Relaxed structures from a DFT study of C on O's site next to a vacancy of O in HfO2 (P21/c); on the O site with 4 Hf at a mean 2.20 Å and the O site with 3 Hf at a mean 2.08 Å

They can include metastable forms, forms that only their symmetry keeps from distorting, and reference structures, such as a clean host or a free molecule. Many lattices were held, and may come from another functional. Learned potentials proposed many of the starting structures, and made any amorphous part.

A supercell with the defect (1 C, 48 Hf and 94 O atoms, charge +1, net moment 1 μB), relaxed in HSE06:
143
Lattice="-4.2489 10.3633 -5.2169 4.2489 10.3633 5.2169 11.0918 -5.1816 -5.2374" pbc="T T T"
Hf 7.705 5.367 -8.946
O 6.16 6.496 -7.972
O 6.629 3.829 -7.65
O 6.649 9.017 -7.739
O 8.469 6.049 -7.054
O 8.504 11.362 -7.079
O 8.512 0.868 -7.037
O 3.356 6.054 -7.043
Hf 5.039 10.086 -6.78
Hf 5.079 4.984 -6.733
Hf 7.323 2.353 -6.275
Hf 2.17 7.545 -6.308
Hf 7.314 7.556 -6.325
O 9.04 -1.756 -6.062
O 3.915 3.483 -6.018
O 9.02 3.462 -6.021
O 3.893 8.617 -6.03
O -1.239 8.669 -6.026
O 9.008 8.676 -6.024
O 10.88 -3.89 -5.378
O 5.69 11.586 -5.371
O 5.741 1.239 -5.32
O 10.856 1.264 -5.348
O 0.61 6.441 -5.335
O 5.746 6.442 -5.345
O 10.851 6.438 -5.345
O 0.621 11.62 -5.328
O 10.827 11.602 -5.304
C 10.911 14.251 -5.259
O 6.219 3.925 -5.083
O 1.089 9.103 -5.112
O 6.212 9.106 -5.133
O 8.037 12.141 -4.572
O 8.05 1.707 -4.411
O 2.939 6.887 -4.436
O 8.054 6.906 -4.434
O -2.17 12.06 -4.421
O 2.931 12.082 -4.421
Hf 9.774 -2.39 -4.166
Hf 9.756 2.804 -4.165
Hf 9.772 7.988 -4.151
Hf 4.66 2.814 -4.134
Hf -0.482 7.985 -4.144
Hf 4.652 7.984 -4.149
Hf -0.466 13.172 -4.115
Hf 4.623 13.184 -4.131
Hf 9.73 13.092 -3.928
Hf 6.853 0.201 -3.694
Hf 11.998 0.221 -3.727
Hf 1.765 5.401 -3.696
Hf 6.881 5.4 -3.702
Hf 11.969 5.37 -3.706
Hf 1.75 10.575 -3.697
Hf 6.887 10.575 -3.722
Hf 12.013 10.569 -3.713
Hf 6.868 15.757 -3.698
O 8.575 -0.896 -3.438
O 3.472 4.296 -3.397
O 8.602 4.317 -3.425
O -1.677 9.466 -3.402
O 3.467 9.479 -3.419
O 8.608 9.517 -3.437
O 8.545 14.633 -3.405
O 3.461 14.681 -3.417
O 5.33 11.701 -2.763
O 5.305 1.342 -2.719
O 10.379 1.294 -2.744
O 0.195 6.515 -2.726
O 5.314 6.527 -2.73
O 10.438 6.492 -2.74
O 10.472 11.645 -2.665
O 0.189 11.697 -2.714
O 5.293 16.876 -2.73
O 5.783 -1.341 -2.503
O 0.685 3.847 -2.506
O 10.892 3.802 -2.505
O 5.791 3.857 -2.486
O 0.653 9.036 -2.503
O 5.807 9.048 -2.539
O 10.897 9.003 -2.505
O 0.656 14.216 -2.48
O 5.764 14.219 -2.513
O 7.671 11.294 -1.891
O 2.519 0.891 -1.849
O 7.599 0.851 -1.814
O 12.695 5.942 -1.763
O 2.52 6.079 -1.833
O 7.622 6.052 -1.816
O 2.511 11.253 -1.828
O 2.482 16.429 -1.815
Hf 4.224 10.158 -1.556
Hf 4.216 -0.213 -1.529
Hf -0.878 4.959 -1.527
Hf 4.227 4.974 -1.529
Hf 9.323 4.968 -1.539
Hf -0.909 10.149 -1.533
Hf 9.346 10.129 -1.528
Hf 4.198 15.346 -1.533
Hf -0.899 15.35 -1.51
Hf 11.353 2.277 -1.144
Hf 1.376 2.396 -1.08
Hf 6.434 2.371 -1.086
Hf 11.562 7.537 -1.089
Hf 1.329 7.558 -1.094
Hf 6.442 7.565 -1.103
Hf 1.319 12.73 -1.079
Hf 6.456 12.756 -1.115
Hf 1.282 17.962 -1.1
O 8.172 3.449 -0.814
O 3.048 3.491 -0.774
O 8.153 8.648 -0.822
O 3.018 8.696 -0.777
O 3.031 13.829 -0.802
O 4.897 11.629 -0.155
O 4.874 6.447 -0.119
O 9.983 6.421 -0.123
O 5.362 9.114 0.044
O 0.247 3.939 0.108
O 5.353 3.926 0.122
O 10.492 3.897 0.082
O 0.235 9.108 0.118
O 10.473 9.083 0.098
O 0.249 14.276 0.123
O 5.357 14.297 0.091
O 7.214 12.08 0.744
O 2.095 6.863 0.752
O 7.176 6.907 0.786
O 12.297 6.892 0.79
O 2.103 12.022 0.82
O 2.056 17.266 0.781
Hf 3.803 13.189 1.046
Hf 3.799 7.979 1.053
Hf 8.902 7.974 1.069
Hf 5.998 5.409 1.528
Hf 6.066 10.57 1.46
O 2.592 4.305 1.837
O 7.762 9.504 1.776
O 2.627 14.666 1.798
O 2.53 9.345 1.935
O 4.498 11.722 2.442
O 4.422 6.529 2.502
O 4.983 9.05 2.587
Hf 3.468 10.298 3.519
